Relaxed surfaces of BiGeTe3 (R-3)

Miller indices refer to the conventional cell with roughly a = 7.4 Å, c = 21.3 Å. A slab's termination, or an adsorbate's site, needn't be the most stable one. Unless it was free, the lattice is the bulk crystal's, which may come from another functional.

A (0001) slab (6 Bi, 6 Ge and 18 Te atoms), relaxed in r2SCAN+rVV10 with the first 10 atoms held:
30
Lattice="7.3702 0 0 -3.6851 6.3828 0 0 0 32.9724" pbc="T T F"
Te 2.462 0.017 14.473
Te 6.124 2.124 14.473
Te 2.468 4.242 14.473
Ge 0 4.255 15.279
Bi 0 0 16.471
Bi 3.685 2.128 16.502
Ge 0 4.255 17.693
Te 4.931 0.004 18.499
Te 1.223 2.111 18.499
Te 4.902 4.268 18.499
Te -1.226 2.132 7.237
Te 2.452 4.255 7.237
Te -1.226 6.378 7.237
Ge 0 0 8.051
Bi 3.685 2.128 9.231
Bi 0 4.255 9.241
Ge 0 0 10.459
Te 4.903 0.004 11.254
Te 1.237 2.134 11.254
Te 4.915 4.244 11.254
Te -1.218 2.124 21.719
Te 2.455 4.266 21.719
Te -1.237 6.376 21.719
Ge 3.685 2.128 22.514
Bi 0 0 23.742
Bi 0 4.255 23.731
Ge 3.685 2.128 24.922
Te 1.226 2.132 25.736
Te -2.452 4.255 25.736
Te 1.226 6.379 25.736
